Relaxed structures from a DFT study of N on O's site next to interstitial Cu in Al2O3 (R-3c)

They can include metastable forms and reference structures, such as a clean host or a free molecule. Learned potentials proposed many of the starting structures, and made any amorphous part.

A periodic cell (Al76CuNO113, charge +1, net moment 1 μB), relaxed in DD-r2SCAN (32.2% exact exchange):
191
Lattice="4.7188 10.8976 -4.2966 7.0782 -9.5354 -4.2966 -11.797 -1.3622 -4.2966" pbc="T T T"
O -0.733 -1.469 -11.812
O 1.636 0.111 -11.818
O -0.914 1.353 -11.817
Al 0.001 -0.004 -10.982
Al -0.009 -2.717 -10.501
Al -2.363 1.349 -10.518
Al 2.361 1.359 -10.507
O -3.831 4.048 -9.76
O -1.634 5.356 -9.77
O -1.635 -5.337 -9.668
O -3.798 -4.085 -9.673
O 0.916 -4.093 -9.674
O -1.636 -2.833 -9.665
O -3.998 -1.254 -9.67
O 5.438 -1.25 -9.667
O 0.717 -1.249 -9.663
O -1.45 0.006 -9.659
O 3.271 0.001 -9.665
O -3.998 1.248 -9.674
O 0.723 1.25 -9.668
O 5.44 1.252 -9.67
O -1.62 2.841 -9.723
O 3.081 2.834 -9.669
O 0.917 4.089 -9.678
O 3.067 -2.839 -9.636
Al 0.013 2.721 -8.855
Al -4.698 -5.445 -8.839
Al -0.008 -5.449 -8.826
Al -2.363 -1.366 -8.834
Al 2.354 -1.355 -8.825
Al 7.074 -1.358 -8.832
Al -4.743 2.71 -8.847
Al 4.716 2.719 -8.833
Al -2.357 6.796 -8.813
Al -2.389 4.13 -8.662
Al -4.705 -8.19 -8.354
Al -2.355 -4.083 -8.356
Al -4.73 -0.013 -8.364
Al -0.001 0 -8.358
Al 4.717 -0.003 -8.359
Al 9.435 -0.006 -8.354
Al 2.373 4.087 -8.366
Al -4.715 8.177 -8.362
Al 2.332 -4.066 -8.346
O -5.425 -6.704 -7.556
O -3.26 2.678 -7.57
O -0.681 4.01 -7.564
O 8.713 3.964 -7.55
O -0.914 -9.532 -7.519
O -3.079 -8.287 -7.519
O -0.722 -6.7 -7.519
O -3.264 -5.45 -7.525
O 1.445 -5.447 -7.51
O -5.426 -4.19 -7.531
O -0.721 -4.193 -7.52
O -3.08 -2.617 -7.518
O 1.624 -2.604 -7.51
O 6.353 -2.614 -7.508
O -5.636 -1.365 -7.518
O -0.919 -1.353 -7.513
O 3.801 -1.358 -7.515
O 8.522 -1.366 -7.521
O -3.095 -0.13 -7.525
O 1.632 -0.105 -7.518
O 6.354 -0.112 -7.522
O -5.447 1.461 -7.516
O -0.727 1.492 -7.516
O 4 1.47 -7.522
O 8.711 1.467 -7.521
O 1.455 2.721 -7.524
O 6.161 2.722 -7.517
O -5.448 3.949 -7.506
O 3.997 3.974 -7.521
N -3.068 5.5 -7.517
O -7.8 5.559 -7.516
O 1.665 5.562 -7.523
O -5.655 6.835 -7.521
O -0.878 6.824 -7.508
O -3.084 8.083 -7.519
O 3.963 -4.192 -7.442
Al -7.073 -6.809 -6.824
Al -2.353 -6.815 -6.688
Al 2.342 -6.818 -6.666
Al -4.719 -2.725 -6.682
Al -0.006 -2.719 -6.678
Al 4.716 -2.701 -6.663
Al 9.441 -2.722 -6.681
Al -7.097 1.347 -6.685
Al -2.366 1.299 -6.708
Al 2.377 1.352 -6.687
Al 7.073 1.358 -6.687
Al 4.717 5.448 -6.684
Al -4.755 5.478 -6.722
Al 0.064 5.496 -6.693
Al -2.358 9.544 -6.684
Cu -2.358 4.111 -6.461
Al 2.355 -9.54 -6.206
Al -4.695 -5.438 -6.232
Al -0.003 -5.444 -6.206
Al -7.076 -1.372 -6.202
Al -2.363 -1.377 -6.207
Al 2.352 -1.359 -6.203
Al 7.081 -1.362 -6.208
Al -9.432 2.725 -6.206
Al -4.776 2.691 -6.198
Al 0.066 2.712 -6.22
Al 4.715 2.722 -6.211
Al -2.391 6.838 -6.222
Al 2.382 6.823 -6.205
Al 7.064 6.822 -6.22
Al 4.719 -5.448 -6.063
O 3.072 -8.069 -5.37
O 0.908 -6.813 -5.371
O -1.634 -5.557 -5.373
O 7.812 -5.564 -5.372
O -8.716 -3.976 -5.379
O -3.987 -3.976 -5.373
O 0.717 -3.969 -5.372
O -6.161 -2.731 -5.365
O -1.446 -2.72 -5.368
O 3.27 -2.711 -5.365
O -8.715 -1.472 -5.373
O -3.994 -1.469 -5.37
O 0.717 -1.466 -5.368
O 5.442 -1.466 -5.369
O -6.357 0.109 -5.373
O -1.64 0.133 -5.378
O 3.08 0.112 -5.371
O -8.528 1.357 -5.374
O -3.793 1.369 -5.374
O 0.915 1.359 -5.371
O 5.629 1.362 -5.371
O -6.375 2.607 -5.364
O 3.078 2.614 -5.375
O -1.628 2.692 -5.369
O 0.719 4.205 -5.376
O 5.432 4.193 -5.372
O 3.274 5.45 -5.369
O 0.733 6.701 -5.367
O 5.444 6.698 -5.361
O 3.087 8.288 -5.369
O 0.914 9.533 -5.372
O 5.64 -6.823 -5.345
O 3.068 -5.562 -5.344
O 5.446 -3.964 -5.344
O -3.998 4.135 -5.283
O -1.457 5.471 -5.281
Al 4.711 -8.192 -4.537
Al -2.354 -4.084 -4.535
Al 2.344 -4.07 -4.537
Al -9.434 -0.005 -4.535
Al -4.727 -0.006 -4.533
Al 0.002 0.002 -4.531
Al 4.714 0.003 -4.532
Al 2.365 4.086 -4.534
Al 4.719 8.179 -4.532
Al -2.369 4.106 -4.229
Al 2.339 -6.814 -4.054
Al -4.713 -2.719 -4.06
Al -0.004 -2.717 -4.057
Al 4.726 -2.705 -4.053
Al -7.083 1.361 -4.057
Al 2.359 1.362 -4.059
Al 4.712 5.447 -4.057
Al -2.375 1.339 -4.042
Al 0.021 5.461 -4.039
O 3.796 -4.077 -3.255
O 1.623 -5.332 -3.23
O -0.907 -4.079 -3.218
O -3.074 -2.834 -3.222
O 1.631 -2.828 -3.223
O -5.44 -1.247 -3.223
O -0.729 -1.241 -3.227
O 3.995 -1.248 -3.22
O -3.278 -0.006 -3.223
O 1.44 0.005 -3.223
O 3.991 1.248 -3.225
O -5.439 1.255 -3.23
O -0.731 1.27 -3.235
O -3.066 2.811 -3.156
O 1.633 2.836 -3.23
O -0.902 4.107 -3.155
O 3.802 4.081 -3.223
O 1.644 5.338 -3.221
Al -2.361 -1.363 -2.383
Al 2.359 -1.357 -2.385
Al 0.015 2.717 -2.371
Al -0.001 -0.005 -1.91
O 0.911 -1.36 -1.077
O -1.639 -0.111 -1.081
O 0.723 1.468 -1.077

A periodic cell (Al76CuNO113), relaxed in DD-r2SCAN (32.2% exact exchange):
191
Lattice="4.7188 10.8976 -4.2966 7.0782 -9.5354 -4.2966 -11.797 -1.3622 -4.2966" pbc="T T T"
O -0.74 -1.464 -11.811
O 1.633 0.117 -11.817
O -0.915 1.356 -11.815
Al -0.001 0 -10.98
Al -0.011 -2.715 -10.503
Al -2.364 1.356 -10.511
Al 2.359 1.361 -10.504
O -3.822 4.051 -9.751
O -1.627 5.353 -9.766
O -1.636 -5.336 -9.668
O -3.799 -4.086 -9.671
O 0.903 -4.084 -9.676
O -1.64 -2.831 -9.666
O -3.999 -1.256 -9.669
O 0.716 -1.246 -9.664
O 5.436 -1.247 -9.671
O -1.452 0.006 -9.661
O 3.268 0.007 -9.66
O -4.004 1.241 -9.682
O 0.721 1.254 -9.668
O 5.442 1.256 -9.67
O -1.624 2.843 -9.71
O 3.085 2.834 -9.668
O 0.925 4.087 -9.683
O 3.066 -2.837 -9.639
Al -4.703 -5.446 -8.837
Al -0.004 -5.446 -8.83
Al -2.364 -1.363 -8.831
Al 2.356 -1.36 -8.828
Al 7.071 -1.362 -8.837
Al -4.73 2.71 -8.838
Al 0.011 2.728 -8.841
Al 4.717 2.72 -8.83
Al -2.377 6.804 -8.826
Al -2.38 4.143 -8.597
Al -4.708 -8.186 -8.354
Al -2.356 -4.084 -8.357
Al 2.34 -4.08 -8.357
Al -4.727 -0.008 -8.358
Al -0.001 0.001 -8.356
Al 4.718 -0.006 -8.361
Al 9.432 -0.003 -8.356
Al 2.367 4.085 -8.358
Al -4.714 8.183 -8.363
O -5.427 -6.704 -7.553
O -3.291 2.634 -7.58
O -0.639 3.987 -7.57
N -3.112 5.593 -7.586
O -0.915 -9.522 -7.516
O -3.081 -8.284 -7.519
O -0.726 -6.699 -7.52
O -3.265 -5.449 -7.525
O 1.432 -5.444 -7.498
O -5.428 -4.19 -7.534
O -0.726 -4.193 -7.52
O 3.979 -4.202 -7.459
O -3.082 -2.619 -7.518
O 1.628 -2.612 -7.512
O 6.361 -2.607 -7.499
O -5.635 -1.365 -7.519
O -0.917 -1.36 -7.518
O 3.803 -1.361 -7.515
O 8.523 -1.362 -7.519
O -3.09 -0.132 -7.521
O 1.634 -0.111 -7.518
O 6.354 -0.109 -7.523
O -5.463 1.455 -7.517
O -0.724 1.479 -7.515
O 4.002 1.469 -7.52
O 8.711 1.47 -7.522
O 1.468 2.711 -7.523
O 6.162 2.723 -7.518
O -5.451 3.953 -7.507
O 3.998 3.975 -7.519
O 8.714 3.967 -7.545
O -7.805 5.561 -7.521
O 1.661 5.563 -7.519
O -5.67 6.849 -7.523
O -0.872 6.83 -7.51
O -3.085 8.125 -7.529
Al -7.072 -6.808 -6.788
Al -2.354 -6.814 -6.684
Al 2.346 -6.813 -6.671
Al -4.721 -2.725 -6.681
Al -0.003 -2.723 -6.682
Al 4.719 -2.711 -6.673
Al 9.439 -2.721 -6.683
Al -2.363 1.32 -6.694
Al -7.096 1.351 -6.683
Al 2.373 1.352 -6.686
Al 7.074 1.358 -6.685
Al 4.72 5.448 -6.681
Al -4.743 5.489 -6.741
Al 0.038 5.479 -6.686
Al -2.357 9.55 -6.684
Cu -2.439 4.179 -6.456
Al 2.359 -9.537 -6.208
Al -4.698 -5.442 -6.229
Al -0.002 -5.446 -6.206
Al -7.079 -1.368 -6.203
Al -2.363 -1.377 -6.207
Al 2.355 -1.363 -6.208
Al 7.08 -1.361 -6.21
Al -9.434 2.727 -6.208
Al -4.76 2.699 -6.199
Al 0.037 2.716 -6.214
Al 4.718 2.722 -6.209
Al -2.392 6.822 -6.246
Al 2.377 6.819 -6.206
Al 7.071 6.823 -6.214
Al 4.719 -5.45 -6.098
O 3.074 -8.068 -5.368
O 0.909 -6.813 -5.368
O -1.632 -5.558 -5.37
O 7.811 -5.563 -5.372
O -3.987 -3.977 -5.377
O 0.717 -3.972 -5.371
O 5.446 -3.968 -5.35
O -8.728 -3.947 -5.411
O -6.163 -2.729 -5.372
O -1.445 -2.726 -5.37
O 3.272 -2.717 -5.369
O -8.72 -1.46 -5.38
O -3.996 -1.473 -5.37
O 0.72 -1.47 -5.371
O 5.442 -1.468 -5.37
O -6.359 0.107 -5.369
O -1.638 0.104 -5.373
O 3.082 0.109 -5.374
O -8.531 1.36 -5.374
O -3.799 1.359 -5.369
O 0.92 1.356 -5.372
O 5.629 1.359 -5.372
O -6.378 2.605 -5.366
O 3.084 2.612 -5.371
O 0.726 4.2 -5.369
O 5.437 4.194 -5.372
O 3.278 5.449 -5.369
O 0.748 6.708 -5.363
O 5.446 6.702 -5.362
O 3.087 8.289 -5.371
O 0.913 9.534 -5.372
O 5.639 -6.82 -5.348
O 3.071 -5.561 -5.348
O -1.603 2.604 -5.323
O -1.415 5.506 -5.268
O -4.06 4.126 -5.239
Al 4.712 -8.187 -4.535
Al -2.357 -4.087 -4.533
Al 2.347 -4.073 -4.535
Al -9.435 0 -4.533
Al -4.724 -0.004 -4.533
Al 0.003 -0.002 -4.534
Al 4.715 0.002 -4.533
Al 2.364 4.085 -4.535
Al 4.718 8.184 -4.533
Al -2.354 4.081 -4.29
Al 2.344 -6.813 -4.055
Al -4.716 -2.722 -4.059
Al -0.004 -2.721 -4.06
Al 4.724 -2.709 -4.057
Al -2.358 1.343 -4.051
Al -7.082 1.365 -4.058
Al 2.358 1.361 -4.062
Al 4.716 5.448 -4.056
Al 0.018 5.463 -4.043
O 3.798 -4.078 -3.251
O 1.626 -5.333 -3.229
O -0.906 -4.082 -3.218
O -3.072 -2.831 -3.226
O 1.629 -2.83 -3.23
O -5.436 -1.242 -3.224
O -0.726 -1.249 -3.226
O 3.996 -1.246 -3.228
O -3.273 -0.003 -3.221
O 1.443 0.002 -3.227
O 3.99 1.248 -3.225
O -5.44 1.258 -3.227
O -0.721 1.251 -3.216
O -3.063 2.81 -3.157
O 1.635 2.833 -3.227
O -0.9 4.098 -3.163
O 3.8 4.084 -3.223
O 1.643 5.339 -3.219
Al -2.359 -1.363 -2.385
Al 2.356 -1.357 -2.391
Al 0.013 2.715 -2.373
Al -0.003 -0.002 -1.912
O 0.904 -1.353 -1.078
O -1.641 -0.11 -1.078
O 0.723 1.471 -1.074

A periodic cell (Al76CuNO113, charge +2, net moment 2 μB), relaxed in r2SCAN:
191
Lattice="4.7594 10.9914 -4.332 7.1392 -9.6175 -4.332 -11.8986 -1.3739 -4.332" pbc="T T T"
O 1.67 0.11 -11.952
O -0.733 -1.498 -11.945
O -0.932 1.385 -11.949
Al 0.006 0.003 -11.24
Al -0.003 -2.761 -10.603
Al -2.403 1.387 -10.609
Al 2.405 1.388 -10.617
O 0.728 1.292 -9.853
O -1.65 -5.379 -9.75
O -3.836 -4.115 -9.75
O -4.055 -1.265 -9.755
O 0.745 -1.252 -9.797
O -1.494 -0.039 -9.841
O 5.483 1.262 -9.75
O 0.931 4.129 -9.751
O -1.649 5.384 -9.753
O 0.919 -4.113 -9.736
O 3.109 -2.867 -9.748
O -1.644 -2.844 -9.736
O 5.477 -1.262 -9.747
O 3.281 0.004 -9.736
O -4.032 1.26 -9.737
O -1.645 2.85 -9.745
O 3.114 2.862 -9.748
O -3.837 4.121 -9.75
Al -4.758 -5.491 -8.91
Al -0.001 -5.497 -8.907
Al -2.432 -1.377 -8.944
Al 2.391 -1.401 -8.938
Al 7.131 -1.376 -8.913
Al -4.764 2.754 -8.905
Al 0.023 2.764 -8.917
Al 4.763 2.75 -8.908
Al -2.373 6.866 -8.909
Al -0.039 0.057 -8.767
Al -4.751 -8.222 -8.42
Al -2.382 -4.133 -8.433
Al 2.377 -4.127 -8.423
Al -4.776 0.003 -8.423
Al 4.765 0.002 -8.433
Al 9.495 -0.004 -8.419
Al -2.383 4.132 -8.435
Al 2.392 4.135 -8.426
Al -4.743 8.225 -8.42
O -0.912 -9.619 -7.583
O -3.093 -8.347 -7.595
O -5.486 -6.754 -7.581
O -0.725 -6.759 -7.581
O -3.301 -5.494 -7.586
O 1.452 -5.486 -7.571
O -5.487 -4.233 -7.588
O -0.736 -4.243 -7.584
O 4.024 -4.223 -7.58
O -3.094 -2.635 -7.583
O 1.649 -2.61 -7.572
O 6.406 -2.636 -7.588
O -5.679 -1.38 -7.584
O -0.855 -1.368 -7.581
O 3.817 -1.361 -7.579
O 8.59 -1.375 -7.579
O -3.112 -0.143 -7.575
O 6.404 -0.113 -7.587
O 1.612 -0.049 -7.579
N -0.751 1.435 -7.603
O -5.484 1.486 -7.573
O 4.047 1.486 -7.585
O 8.773 1.492 -7.59
O -3.325 2.774 -7.585
O 1.478 2.765 -7.578
O 6.218 2.752 -7.578
O -5.501 4.013 -7.576
O -0.734 4.033 -7.589
O 4.034 4.007 -7.574
O 8.786 4.017 -7.58
O -7.875 5.604 -7.577
O -3.11 5.61 -7.584
O 1.65 5.612 -7.584
O -5.683 6.862 -7.579
O -0.922 6.876 -7.584
O -3.106 8.132 -7.577
Al -2.452 1.406 -6.779
Al -7.138 -6.862 -6.744
Al -2.378 -6.866 -6.746
Al 2.373 -6.863 -6.73
Al -4.778 -2.761 -6.744
Al 0.015 -2.828 -6.737
Al 4.773 -2.757 -6.744
Al 9.509 -2.753 -6.747
Al -7.132 1.378 -6.732
Al 2.444 1.443 -6.748
Al 7.131 1.372 -6.747
Al -4.76 5.492 -6.745
Al 0.002 5.517 -6.744
Al 4.758 5.49 -6.731
Al -2.371 9.614 -6.746
Cu -0.007 0.026 -6.515
Al 2.373 -9.612 -6.254
Al -4.756 -5.496 -6.26
Al -0.002 -5.517 -6.253
Al -7.129 -1.373 -6.251
Al -2.442 -1.431 -6.255
Al 7.129 -1.378 -6.268
Al -9.513 2.751 -6.256
Al -4.774 2.76 -6.253
Al -0.058 2.811 -6.29
Al 4.78 2.76 -6.253
Al -2.38 6.866 -6.263
Al 2.376 6.864 -6.252
Al 4.754 -5.489 -6.249
Al 2.451 -1.399 -6.24
Al 7.138 6.862 -6.25
O 3.104 -8.128 -5.419
O 0.922 -6.869 -5.411
O 5.68 -6.859 -5.415
O -1.646 -5.602 -5.414
O 3.105 -5.604 -5.408
O 7.871 -5.603 -5.421
O -8.787 -4.015 -5.415
O -4.027 -4.006 -5.424
O 0.731 -3.998 -5.413
O 5.49 -4.007 -5.417
O -6.216 -2.751 -5.418
O 3.307 -2.759 -5.409
O -1.439 -2.743 -5.418
O -8.777 -1.491 -5.417
O -4.041 -1.488 -5.41
O 5.478 -1.485 -5.426
O 0.759 -1.433 -5.38
O -1.589 0.034 -5.387
O -6.404 0.114 -5.412
O 3.091 0.127 -5.414
O -8.591 1.375 -5.423
O -3.819 1.359 -5.422
O 0.845 1.356 -5.398
O 5.674 1.376 -5.413
O -6.408 2.638 -5.409
O -1.672 2.63 -5.389
O 3.095 2.627 -5.41
O -4.037 4.234 -5.41
O 0.721 4.233 -5.419
O 5.486 4.233 -5.408
O -1.461 5.497 -5.418
O 3.298 5.49 -5.412
O 0.725 6.759 -5.418
O 5.485 6.754 -5.417
O 3.097 8.348 -5.412
O 0.914 9.618 -5.421
Al 4.743 -8.226 -4.579
Al -2.388 -4.128 -4.571
Al 2.388 -4.13 -4.56
Al -9.495 0.004 -4.583
Al -4.764 -0.001 -4.567
Al 4.77 -0.006 -4.572
Al -2.387 4.139 -4.568
Al 2.368 4.128 -4.573
Al 4.75 8.222 -4.576
Al 0.003 -0.014 -4.241
Al 2.375 -6.865 -4.085
Al -0.009 -2.787 -4.057
Al 4.763 -2.751 -4.089
Al -4.761 -2.749 -4.089
Al -7.131 1.377 -4.087
Al -2.405 1.422 -4.064
Al 2.428 1.376 -4.053
Al -0.006 5.495 -4.094
Al 4.751 5.489 -4.084
O -3.105 -2.857 -3.258
O 1.647 -2.848 -3.251
O 4.03 -1.261 -3.258
O -3.279 0.002 -3.263
O -5.478 1.266 -3.251
O 1.636 2.84 -3.263
O 1.645 5.377 -3.252
O 1.646 -5.379 -3.247
O -0.927 -4.134 -3.245
O 3.835 -4.118 -3.248
O -5.481 -1.259 -3.248
O -0.713 -1.297 -3.178
O 1.479 0.023 -3.185
O -0.758 1.26 -3.187
O 4.05 1.262 -3.244
O -3.124 2.878 -3.238
O -0.929 4.124 -3.25
O 3.83 4.113 -3.25
Al -2.399 -1.385 -2.39
Al 2.402 -1.386 -2.387
Al -0.005 2.769 -2.392
Al -0.001 -0.001 -1.762
O 0.931 -1.386 -1.057
O -1.667 -0.114 -1.057
O 0.735 1.498 -1.059

A periodic cell (Al76CuNO113, charge +1, net moment 1 μB), relaxed in r2SCAN:
191
Lattice="4.7594 10.9914 -4.332 7.1392 -9.6175 -4.332 -11.8986 -1.3739 -4.332" pbc="T T T"
O -0.738 -1.482 -11.909
O 1.651 0.111 -11.915
O -0.922 1.365 -11.914
Al 0.001 -0.003 -11.075
Al -0.011 -2.74 -10.585
Al -2.383 1.36 -10.603
Al 2.382 1.37 -10.591
O -3.832 -4.121 -9.752
O 0.92 -4.126 -9.75
O -4.034 1.259 -9.755
O -1.635 2.864 -9.801
O -3.863 4.084 -9.836
O 0.926 4.124 -9.759
O -1.647 5.401 -9.845
O -1.65 -5.384 -9.747
O -1.651 -2.857 -9.744
O 3.091 -2.862 -9.713
O -4.033 -1.265 -9.749
O 0.723 -1.259 -9.743
O 5.485 -1.258 -9.747
O -1.462 0.006 -9.739
O 3.299 0.001 -9.745
O 0.729 1.261 -9.749
O 5.487 1.264 -9.75
O 3.108 2.858 -9.749
Al -4.739 -5.492 -8.914
Al -0.009 -5.497 -8.9
Al -2.383 -1.377 -8.908
Al 2.374 -1.365 -8.899
Al 7.136 -1.369 -8.906
Al -4.786 2.732 -8.922
Al 0.015 2.744 -8.931
Al 4.757 2.743 -8.908
Al -2.368 6.859 -8.889
Al -2.41 4.16 -8.725
Al -4.745 -8.261 -8.422
Al -2.375 -4.118 -8.422
Al 2.351 -4.099 -8.41
Al -4.77 -0.013 -8.43
Al -0.002 0 -8.424
Al 4.758 -0.003 -8.425
Al 9.517 -0.006 -8.42
Al 2.393 4.123 -8.432
Al -4.756 8.246 -8.426
O -0.922 -9.615 -7.582
O -3.105 -8.359 -7.581
O -5.472 -6.762 -7.618
O -0.729 -6.758 -7.582
O -3.293 -5.497 -7.586
O 1.456 -5.493 -7.571
O -5.474 -4.227 -7.592
O -0.728 -4.229 -7.581
O -3.107 -2.639 -7.58
O 1.637 -2.626 -7.57
O 6.409 -2.635 -7.57
O -5.684 -1.377 -7.58
O -0.927 -1.365 -7.574
O 3.833 -1.37 -7.576
O 8.596 -1.377 -7.582
O -3.12 -0.13 -7.587
O 1.646 -0.106 -7.58
O 6.409 -0.113 -7.584
O -5.497 1.472 -7.578
O -0.732 1.505 -7.579
O 4.034 1.483 -7.584
O 8.787 1.48 -7.583
O -3.296 2.694 -7.635
O 1.469 2.744 -7.586
O 6.214 2.746 -7.58
O -5.498 3.982 -7.569
O -0.678 4.047 -7.63
O 4.032 4.009 -7.583
O 8.788 3.998 -7.612
O -7.868 5.607 -7.578
N -3.102 5.552 -7.576
O 1.68 5.611 -7.585
O -5.702 6.89 -7.581
O -0.886 6.885 -7.573
O -3.11 8.151 -7.58
O 3.998 -4.228 -7.508
Al -7.133 -6.868 -6.881
Al -2.385 1.314 -6.764
Al -4.802 5.518 -6.769
Al -2.373 -6.874 -6.745
Al 2.362 -6.876 -6.724
Al -4.759 -2.748 -6.74
Al -0.007 -2.742 -6.734
Al 4.757 -2.725 -6.721
Al 9.522 -2.746 -6.738
Al -7.159 1.359 -6.742
Al 2.397 1.364 -6.744
Al 7.134 1.37 -6.744
Al 0.063 5.545 -6.749
Al 4.758 5.494 -6.741
Al -2.377 9.628 -6.741
Cu -2.377 4.153 -6.515
Al 2.376 -9.622 -6.255
Al -4.736 -5.485 -6.281
Al -0.003 -5.49 -6.254
Al -7.137 -1.383 -6.252
Al -2.383 -1.388 -6.256
Al 2.373 -1.371 -6.251
Al 7.142 -1.373 -6.257
Al -9.514 2.748 -6.255
Al 0.065 2.738 -6.269
Al 4.756 2.745 -6.261
Al -2.414 6.9 -6.268
Al 2.403 6.882 -6.253
Al 7.125 6.88 -6.268
Al -4.816 2.712 -6.249
Al 4.759 -5.495 -6.116
O 3.099 -8.138 -5.415
O 0.916 -6.871 -5.415
O 5.688 -6.881 -5.392
O -1.648 -5.605 -5.417
O 3.095 -5.609 -5.389
O 7.878 -5.613 -5.418
O -8.787 -4.015 -5.416
O -4.022 -4.01 -5.418
O 0.724 -4.003 -5.415
O 5.493 -3.999 -5.39
O -6.212 -2.753 -5.411
O -1.458 -2.743 -5.412
O 3.299 -2.735 -5.409
O -8.79 -1.487 -5.417
O -4.028 -1.482 -5.414
O 0.723 -1.479 -5.41
O 5.489 -1.479 -5.413
O -6.412 0.109 -5.417
O -1.654 0.132 -5.421
O 3.106 0.113 -5.415
O -8.602 1.368 -5.418
O -3.826 1.379 -5.417
O 0.923 1.371 -5.416
O 5.678 1.373 -5.416
O -6.431 2.629 -5.409
O 3.105 2.636 -5.419
O -1.637 2.702 -5.413
O 0.725 4.243 -5.419
O 5.478 4.229 -5.417
O 3.303 5.497 -5.414
O 0.741 6.761 -5.411
O 5.492 6.756 -5.405
O 3.114 8.36 -5.412
O 0.922 9.616 -5.416
O -4.047 4.174 -5.329
O -1.466 5.533 -5.328
Al 4.752 -8.263 -4.577
Al -2.373 -4.12 -4.574
Al 2.365 -4.106 -4.575
Al -9.515 -0.006 -4.575
Al -4.768 -0.005 -4.572
Al 0.002 0.002 -4.57
Al 4.755 0.003 -4.572
Al 2.385 4.121 -4.574
Al 4.76 8.248 -4.571
Al -2.391 4.14 -4.276
Al 2.36 -6.873 -4.086
Al -4.75 -2.741 -4.091
Al -0.002 -2.74 -4.087
Al 4.767 -2.729 -4.085
Al -2.396 1.35 -4.074
Al -7.144 1.372 -4.089
Al 2.379 1.373 -4.09
Al 0.022 5.509 -4.071
Al 4.752 5.494 -4.088
O 1.638 -5.378 -3.256
O 3.829 -4.113 -3.28
O -0.734 -1.252 -3.252
O -5.487 1.266 -3.256
O -0.737 1.279 -3.261
O 4.025 1.257 -3.252
O 1.646 2.86 -3.257
O -0.914 -4.114 -3.245
O -3.1 -2.857 -3.248
O 1.647 -2.853 -3.247
O -5.487 -1.258 -3.25
O 4.03 -1.26 -3.245
O -3.306 -0.006 -3.249
O 1.453 0.004 -3.249
O -3.095 2.837 -3.188
O -0.911 4.141 -3.187
O 3.834 4.116 -3.25
O 1.658 5.384 -3.247
Al -2.381 -1.375 -2.404
Al 2.38 -1.369 -2.406
Al 0.014 2.741 -2.394
Al 0 -0.006 -1.923
O 0.921 -1.374 -1.085
O -1.652 -0.112 -1.089
O 0.729 1.481 -1.087
